Relaxed structures: amorphous Si52Al29P19 oxide

A learned potential made each cell by melting and quenching, and DFT then relaxed it at 0 K.

A cell of the glass, with its volume free (Al10O64P6Si17), relaxed in r2SCAN+rVV10:
97
Lattice="10.9558 0 0 0 10.9558 0 0 0 10.9558" pbc="T T T"
Si 5.585 0.866 0.212
Si 3.008 2.637 0.151
O 7.2 9.167 0.18
Al 0.417 1.199 0.471
Si 5.686 8.855 0.592
Si 7.805 5.673 0.752
O 1.874 1.907 1.028
O 7.614 4.088 1.013
O 5.005 10.386 1.041
O 3.632 3.818 1.073
O 6.625 1.594 1.235
O 10.949 7.139 1.178
O 10.296 1.069 1.869
O 2.668 7.543 1.874
O 5.304 7.941 1.876
Si 7.158 2.905 2.001
O 7.816 6.436 2.168
Si 3.045 4.528 2.38
O 1.556 5.029 2.365
Al 1.212 6.745 2.424
Si 4.032 7.226 2.617
O 4.202 5.609 2.726
Al 4.353 10.564 2.786
O 8.527 2.548 2.864
O 5.962 3.37 3
P 9.859 1.783 3.129
O 4.387 1.265 3.155
O 2.842 9.845 3.298
O 3.132 3.375 3.646
O 10.893 2.757 3.703
Si 7.713 6.845 3.715
O 5.581 9.874 3.697
Si 4.7 2.677 3.762
O 7.763 8.468 3.915
O 1.366 0.668 3.96
O 1.08 6.967 4.132
O 9.495 0.691 4.164
O 4.097 7.667 4.196
Al 1.556 2.356 4.419
O 8.966 6.191 4.479
O 6.344 6.34 4.477
P 2.007 10.347 4.483
Si 6.722 9.462 4.65
O 0.88 9.357 4.88
O 5.123 2.845 5.304
Si 5.125 7.085 5.269
O 7.332 10.759 5.331
Si 0.93 7.758 5.497
Si 8.665 0.668 5.597
O 2.891 10.608 5.704
O 6.002 8.464 5.927
O 8.408 2.155 6.048
O 1.986 2.211 6.059
Si 9.183 6.332 6.096
O 10.649 7.003 6.312
O 4.452 6.37 6.476
O 8.268 7.568 6.627
O 9.487 10.687 6.626
O 8.763 4.965 6.793
O 1.913 7.886 6.759
Al 2.838 0.968 6.916
P 4.954 2.891 6.859
Al 8.038 3.435 7.161
O 3.88 3.887 7.21
O 4.504 1.502 7.266
O 6.294 3.333 7.406
Si 6.989 8.15 7.363
Al 3.72 5.513 7.785
O 10.655 1.422 8.14
O 7.13 9.509 8.105
Si 10.01 10.863 8.128
O 0.341 9.85 8.218
O 6.394 7.014 8.303
O 2.044 5.806 8.353
Al 1.37 7.471 8.387
O 2.429 0.216 8.473
O 0.027 3.817 8.461
O 8.697 2.9 8.723
P 10.169 2.648 8.976
P 1.555 10.163 9.191
Al 1.388 4.485 9.319
O 4.461 5.696 9.33
O 2.169 8.786 9.358
O 9.116 10.685 9.416
O 10.901 7.235 9.538
O 2.462 3.223 9.726
Si 5.579 6.744 9.685
Al 7.496 10.146 9.675
O 6.334 0.443 9.863
O 4.975 8.157 10.265
O 10.436 2.321 10.435
O 0.98 10.752 10.476
O 0.619 5.185 10.732
O 4.253 1.65 10.845
O 6.609 6.183 10.793
P 10.684 6.414 10.817
O 9.189 5.956 10.863

A cell of the glass, with its volume free (Al9O65P7Si17), relaxed in r2SCAN+rVV10:
98
Lattice="10.837 0 0 0 10.837 0 0 0 10.837" pbc="T T T"
Si 8.51 6.399 0.113
P 0.621 4.087 0.2
O 5.874 9.775 0.17
O 3.914 0.44 0.39
O 10.192 3.327 0.39
Al 3.04 2.017 0.561
O 0.654 5.54 0.666
O 1.865 3.551 1.033
O 8.246 5.098 1.04
O 5.623 5.552 0.965
Si 5.972 2.329 1.052
O 9.079 7.575 1.108
P 5.062 10.627 1.106
O 4.484 2.873 1.217
Al 2.383 5.473 1.209
Si 10.272 8.619 1.218
Si 4.838 6.961 1.292
Al 8.858 3.45 1.61
O 6.024 0.821 1.765
O 9.619 10.043 1.77
O 7.064 3.22 1.908
O 3.358 6.71 1.855
O 9.103 1.652 2.099
Al 6.61 4.953 2.308
O 0.576 8.089 2.252
O 4.475 9.868 2.337
O 2.409 1.285 2.484
O 5.71 7.699 2.473
P 9.532 0.385 2.735
O 9.497 4.253 3.117
O 1.454 5.586 3.072
O 0.151 0.55 3.284
O 0.837 2.975 3.442
O 7.667 5.942 3.444
P 1.394 1.52 3.529
O 5.418 4.669 3.525
Si 0.738 7.059 3.478
Si 5.198 8.893 3.455
P 9.001 5.464 3.895
O 10.04 6.629 3.877
O 8.698 10.764 3.921
Si 1.593 4.291 4.099
O 6.388 9.707 4.185
O 3.087 3.934 4.357
O 4.088 8.38 4.484
Si 4.705 3.945 4.73
O 1.522 7.745 4.68
O 1.634 1.29 5.028
O 5.128 2.436 5.022
Si 7.582 10.326 5.085
O 0.769 4.714 5.4
O 8.952 5.047 5.39
Si 2.883 8.092 5.533
O 7.315 0.921 5.895
O 4.839 4.812 6.103
O 8.086 9.22 6.119
O 10.028 2.814 6.223
Si 10.236 4.416 6.204
Al 0.421 1.409 6.347
Al 5.58 1.477 6.373
O 3.215 6.806 6.429
O 9.915 0.38 6.505
O 2.639 9.394 6.453
O 4.861 10.754 6.506
Al 8.726 1.572 6.902
Si 4.108 5.704 7.211
Si 3.756 10.105 7.453
O 10.377 5.174 7.58
O 8.662 7.178 7.57
Si 8.131 8.723 7.686
O 1.046 1.8 7.934
O 5.656 2.307 7.865
O 2.928 4.701 7.936
O 3.077 0.559 8.267
O 8.174 2.372 8.304
Si 9.93 6.524 8.327
O 5.04 6.253 8.354
O 0.286 7.656 8.376
O 6.75 8.967 8.386
O 4.127 9.117 8.619
O 9.278 9.481 8.604
O 0.97 10.275 8.663
P 1.699 0.794 8.886
Si 6.727 2.801 8.958
Si 10.775 9.099 9.054
P 2.749 4.228 9.373
O 6.593 4.338 9.385
O 1.127 4.032 9.544
Al 5.512 8.742 9.573
O 3.378 2.92 9.694
O 9.627 6.055 9.829
Al 5.872 5.846 9.863
O 7.231 6.939 10.183
O 1.646 1.208 10.334
O 6.564 2.023 10.414
O 3.109 5.324 10.373
O 4.821 7.476 10.609
O 0.107 8.978 10.659

A cell of the glass, with its volume free (Al10O66P6Si18), relaxed in r2SCAN+rVV10:
100
Lattice="11.2672 0 0 0 11.2672 0 0 0 11.2672" pbc="T T T"
Si 1.001 9.999 0.033
O 1.18 6.558 0.223
O 7.828 4.509 0.367
O 6.844 1.284 0.47
P 6.285 4.623 0.474
O 9.073 10.081 0.678
O 1.555 0.073 0.772
O 0.799 3.774 0.781
P 2.228 3.151 0.988
O 0.627 8.985 1.195
Si 5.757 8.77 1.533
O 4.289 9.38 1.717
O 2.96 4.216 1.821
Al 0.967 7.412 1.821
O 5.753 4.665 1.911
O 6.848 9.876 2.009
Si 8.443 9.667 2.121
Si 1.457 0.514 2.336
O 2.137 2.098 2.279
O 6.023 7.38 2.325
O 11.02 6.414 2.412
O 8.594 8.076 2.6
O 11.238 0.81 2.874
O 2.228 7.821 3.01
Al 3.19 9.363 3.01
O 9.146 10.558 3.24
O 2.377 10.863 3.249
Al 2.908 3.435 3.438
Al 9.949 7.213 3.443
P 5.167 4.919 3.456
Al 7.211 7.102 3.61
O 3.919 5.802 3.673
O 4.659 3.516 3.794
Si 10.208 0.226 4.03
O 6.347 5.482 4.149
O 8.718 6.129 4.201
Al 3.003 7.141 4.458
O 4.039 8.655 4.467
O 1.776 3.609 4.646
O 9.242 1.343 4.728
O 10.543 8.175 4.655
O 6.724 8.245 4.851
O 10.903 5.044 5.162
O 11.088 10.792 5.151
Si 9.316 5.198 5.419
O 8.648 3.725 5.538
Si 5.317 8.503 5.505
Si 0.678 3.933 5.787
O 2.021 7.179 5.908
Al 10.509 9.328 5.88
Si 9.42 2.35 5.969
O 11.002 2.643 6.143
O 4.765 7.22 6.337
O 5.296 9.881 6.398
O 9.105 9.842 6.779
O 9.109 5.916 6.857
O 1.363 4.427 7.113
O 0.204 8.506 7.125
P 1.609 7.969 7.161
O 2.564 9.166 7.343
O 8.803 1.836 7.408
O 6.529 5.542 7.361
Si 5.095 6.274 7.637
O 4.92 0.69 7.687
Si 7.894 6.285 7.831
O 7.654 7.874 7.759
P 5.444 10.514 7.794
O 3.882 5.364 7.982
Si 8.219 9.362 7.978
O 6.933 10.457 8.135
Al 2.546 4.324 8.336
O 3.418 2.82 8.358
O 1.743 7.121 8.437
Si 3.813 1.395 8.832
O 5.421 7.275 8.877
O 4.633 9.802 8.857
Al 2.859 9.954 8.873
O 2.616 0.361 9.003
Si 8.55 1.928 8.993
O 6.93 2.124 9.301
O 8.241 5.796 9.349
O 8.866 9.366 9.45
O 9.176 3.293 9.61
O 1.645 4.872 9.787
O 9.047 0.672 9.851
Al 2.127 7.251 10.133
O 4.823 1.266 10.162
O 2.027 9.158 10.249
Si 8.906 4.708 10.316
O 11.077 10.444 10.327
Si 9.468 10.483 10.44
Si 5.198 7.26 10.453
P 6.133 1.89 10.63
O 10.315 5.231 10.844
O 3.673 7.1 10.807
O 5.647 3.412 11.029
Si 0.638 5.057 11.008
O 5.877 5.833 10.979
O 2.81 2.545 11.082
O 5.974 8.444 11.197
